Relaxed structures: R-3m Bi2Se3(0001) on R-3c AlF3(01-12)

5 cells of Bi2Se3(0001) on 3 of AlF3(01-12), with [10-10] along [20-2-1]; the film is strained by +1.1% and −4.5% in the plane and +1.9% along its normal. The learned potential PET-MAD placed the film on the substrate, for up to three pairs of terminations. DFT then relaxed up to 6 Å on each side of the interface, with the rest of the substrate held and the rest of the film rigid, and the same atoms of each slab alone.

The interface (36 Al, 30 Bi, 108 F and 45 Se atoms), relaxed in r2SCAN+rVV10:
219
Lattice="4.7951 4.9969 0 -9.5902 4.9969 0 0 0 64" pbc="T T F"
F -0.484 1.122 7.036
F -5.279 6.119 7.036
F -0.484 6.119 7.036
F -3.277 2.048 8.417
F 1.519 2.048 8.417
F -8.485 4.502 8.362
F -3.69 4.502 8.362
F 1.106 4.502 8.362
F -3.277 7.045 8.417
Al 0.034 0.986 8.617
Al -4.761 5.983 8.617
Al 0.034 5.983 8.617
Al -2.402 3.463 8.966
Al 2.393 3.463 8.966
Al -2.402 8.46 8.966
F -0.945 2.482 9.128
F -6.164 4.879 9.079
F -1.369 4.879 9.079
F 3.426 4.879 9.079
F -5.74 7.479 9.128
F -0.945 7.479 9.128
F 0.468 0.884 10.471
F -4.327 5.881 10.471
F 0.468 5.881 10.471
F -2.943 3.39 10.61
F 1.852 3.39 10.61
F -2.943 8.387 10.61
F -1.443 1.811 11.912
F -5.755 4.304 11.909
F -0.96 4.304 11.909
F 3.835 4.304 11.909
F -6.238 6.808 11.912
F -1.443 6.808 11.912
Al 0.007 0.793 12.231
Al -4.788 5.79 12.231
Al 0.007 5.79 12.231
Al -2.393 3.288 12.31
Al 2.402 3.288 12.31
Al -2.393 8.285 12.31
F -3.839 2.273 12.628
F 0.956 2.273 12.628
F -8.149 4.771 12.628
F -3.354 4.771 12.628
F 1.441 4.771 12.628
F -3.839 7.269 12.628
F -0.485 0.692 14.007
F -1.913 3.191 14.007
F 2.882 3.191 14.007
F -5.28 5.689 14.007
F -0.485 5.689 14.007
F -1.913 8.187 14.007
F 1.441 1.61 15.386
F -3.839 4.108 15.386
F 0.956 4.108 15.386
F -3.354 6.607 15.386
F 1.441 6.607 15.386
F -3.839 9.105 15.386
Al 0 0.593 15.736
Al -2.398 3.092 15.736
Al 2.398 3.092 15.736
Al -4.795 5.59 15.736
Al 0 5.59 15.736
Al -2.398 8.088 15.736
F -0.957 2.075 16.085
F -6.236 4.573 16.085
F -1.441 4.573 16.085
F 3.354 4.573 16.085
F -5.752 7.072 16.085
F -0.957 7.072 16.085
F -2.882 2.993 17.464
F 1.913 2.993 17.464
F -9.106 5.491 17.464
F -4.311 5.491 17.464
F 0.485 5.491 17.464
F -2.882 7.99 17.464
F -1.441 1.412 18.843
F -5.752 3.911 18.843
F -0.957 3.911 18.843
F -6.236 6.409 18.843
F -1.441 6.409 18.843
F -5.752 8.908 18.843
Al 0 0.395 19.193
Al -2.398 2.894 19.193
Al 2.398 2.894 19.193
Al -4.795 5.392 19.193
Al 0 5.392 19.193
Al -2.398 7.891 19.193
F 0.957 1.877 19.542
F -8.149 4.376 19.542
F -3.354 4.376 19.542
F 1.441 4.376 19.542
F -3.839 6.874 19.542
F 0.956 6.874 19.542
F -0.485 0.297 20.921
F -1.913 2.795 20.921
F -5.28 5.293 20.921
F -0.485 5.293 20.921
F -6.708 7.792 20.921
F -1.913 7.792 20.921
F -3.824 3.704 22.292
F 0.971 3.699 22.303
F -8.13 6.21 22.302
F -3.335 6.219 22.282
F 1.466 6.213 22.281
F -3.82 8.701 22.296
Al 0.013 0.195 22.616
Al -4.774 5.194 22.616
Al 0.022 5.195 22.616
Al -2.385 2.694 22.687
Al 2.41 2.691 22.696
Al -2.383 7.69 22.692
F -0.937 1.674 23.013
F -6.208 4.176 23.014
F -1.415 4.18 23.006
F 3.374 4.176 23.017
F -5.731 6.668 23.008
F -0.936 6.669 23.01
F -9.043 5.074 24.316
F -4.223 5.109 24.314
F 0.582 5.113 24.316
F -2.863 2.593 24.433
F -2.855 7.591 24.445
F 1.945 2.601 24.453
F -0.99 3.613 25.733
F -1.436 0.996 25.762
F -5.784 3.608 25.782
F -6.208 6.009 25.784
F -1.403 6.016 25.826
F -5.814 8.587 25.874
Al 0.009 0.009 25.965
Al -4.758 5.023 25.966
Al 0.043 5.021 25.962
Al -2.386 2.513 26.246
Al 2.367 2.479 26.289
Al -2.395 7.515 26.271
F 0.883 1.425 26.489
F -3.471 3.971 26.541
F -3.866 6.432 26.52
F 0.938 6.432 26.509
F -3.48 8.973 26.522
F 1.305 3.961 26.562
F -1.774 2.463 27.797
F -1.85 7.476 27.847
F -6.738 7.307 27.875
Se 0.459 2.69 30.085
Se -6.213 4.7 30.051
Se -2.417 5.595 30.107
Se 1.367 6.632 30.127
Se -5.236 8.741 30.062
Bi -6.871 6.986 31.607
Bi -3.029 7.972 31.63
Bi -1.129 0.984 31.672
Bi -4.022 3.963 31.689
Bi -0.179 4.951 31.717
Se 2.08 4.232 33.633
Se -8.461 5.244 33.587
Se -4.638 6.253 33.614
Se -1.792 3.219 33.658
Se -0.828 7.226 33.655
Bi 0.472 2.493 35.592
Bi -6.241 4.492 35.592
Bi -2.405 5.492 35.592
Bi 1.431 6.491 35.592
Bi -5.282 8.49 35.592
Se -1.126 0.797 37.187
Se -4.003 3.796 37.187
Se -0.167 4.795 37.187
Se -6.88 6.794 37.187
Se -3.044 7.793 37.187
Se -1.77 3.222 39.979
Se 2.066 4.222 39.979
Se -8.483 5.221 39.979
Se -4.647 6.22 39.979
Se -0.811 7.22 39.979
Bi 0.464 2.525 41.574
Bi -6.249 4.523 41.574
Bi -2.413 5.523 41.574
Bi 1.423 6.522 41.574
Bi -5.29 8.521 41.574
Se -1.13 0.845 43.542
Se -4.007 3.843 43.542
Se -0.171 4.842 43.542
Se -6.884 6.841 43.542
Se -3.048 7.84 43.542
Bi -1.766 3.16 45.514
Bi 2.07 4.159 45.514
Bi -8.479 5.158 45.514
Bi -4.643 6.158 45.514
Bi -0.807 7.157 45.514
Se 0.473 2.463 47.109
Se -6.241 4.462 47.109
Se -2.405 5.461 47.109
Se 1.432 6.461 47.109
Se -5.282 8.46 47.109
Se -1.131 0.89 49.901
Se -4.008 3.889 49.901
Se -0.172 4.888 49.901
Se -6.885 6.887 49.901
Se -3.049 7.886 49.901
Bi -1.774 3.191 51.496
Bi 2.062 4.19 51.496
Bi -8.487 5.189 51.496
Bi -4.651 6.189 51.496
Bi -0.815 7.188 51.496
Se 0.465 2.466 53.441
Se -6.248 4.464 53.441
Se -2.412 5.464 53.441
Se 1.424 6.463 53.441
Se -5.289 8.462 53.441
Bi -1.13 0.738 55.404
Bi -4.007 3.736 55.404
Bi -0.171 4.736 55.404
Bi -6.884 6.734 55.404
Bi -3.048 7.734 55.404
Se -1.77 3.038 56.983
Se 2.066 4.037 56.983
Se -8.483 5.036 56.983
Se -4.647 6.036 56.983
Se -0.811 7.035 56.983

The strained slab of R-3m Bi2Se3(0001) alone (30 Bi and 45 Se atoms), relaxed in r2SCAN+rVV10:
75
Lattice="4.7951 4.9969 0 -9.5902 4.9969 0 0 0 40.32" pbc="T T F"
Se 0.471 2.673 6.72
Se -6.241 4.674 6.722
Se -2.405 5.674 6.721
Se 1.431 6.672 6.719
Se -5.281 8.671 6.723
Bi -1.129 0.975 8.297
Bi -4.005 3.974 8.296
Bi -0.168 4.973 8.296
Bi -6.883 6.973 8.298
Bi -3.045 7.972 8.299
Se -1.763 3.245 10.262
Se 2.072 4.245 10.263
Se -8.477 5.244 10.264
Se -4.641 6.242 10.263
Se -0.803 7.242 10.262
Bi 0.473 2.515 12.21
Bi -6.24 4.514 12.21
Bi -2.404 5.513 12.21
Bi 1.432 6.512 12.21
Bi -5.281 8.511 12.21
Se -1.124 0.819 13.805
Se -4.001 3.817 13.805
Se -0.165 4.817 13.805
Se -6.879 6.815 13.805
Se -3.042 7.815 13.805
Se -1.769 3.244 16.597
Se 2.067 4.243 16.597
Se -8.482 5.243 16.597
Se -4.646 6.242 16.597
Se -0.81 7.241 16.597
Bi 0.466 2.546 18.192
Bi -6.248 4.545 18.192
Bi -2.412 5.544 18.192
Bi 1.425 6.543 18.192
Bi -5.289 8.542 18.192
Se -1.129 0.866 20.161
Se -4.006 3.864 20.161
Se -0.17 4.864 20.161
Se -6.883 6.862 20.161
Se -3.047 7.862 20.161
Bi -1.764 3.181 22.133
Bi 2.072 4.18 22.133
Bi -8.478 5.18 22.133
Bi -4.641 6.179 22.133
Bi -0.805 7.179 22.133
Se 0.474 2.485 23.728
Se -6.239 4.483 23.728
Se -2.403 5.483 23.728
Se 1.433 6.482 23.728
Se -5.28 8.481 23.728
Se -1.129 0.912 26.52
Se -4.006 3.91 26.52
Se -0.17 4.91 26.52
Se -6.883 6.908 26.52
Se -3.047 7.908 26.52
Bi -1.772 3.212 28.115
Bi 2.064 4.212 28.115
Bi -8.485 5.211 28.115
Bi -4.649 6.21 28.115
Bi -0.813 7.21 28.115
Se 0.467 2.487 30.059
Se -6.247 4.486 30.059
Se -2.411 5.485 30.059
Se 1.426 6.485 30.059
Se -5.288 8.483 30.059
Bi -1.128 0.759 32.023
Bi -4.005 3.758 32.023
Bi -0.169 4.757 32.023
Bi -6.882 6.756 32.023
Bi -3.046 7.755 32.023
Se -1.768 3.059 33.601
Se 2.068 4.058 33.601
Se -8.482 5.058 33.601
Se -4.646 6.057 33.601
Se -0.809 7.056 33.601
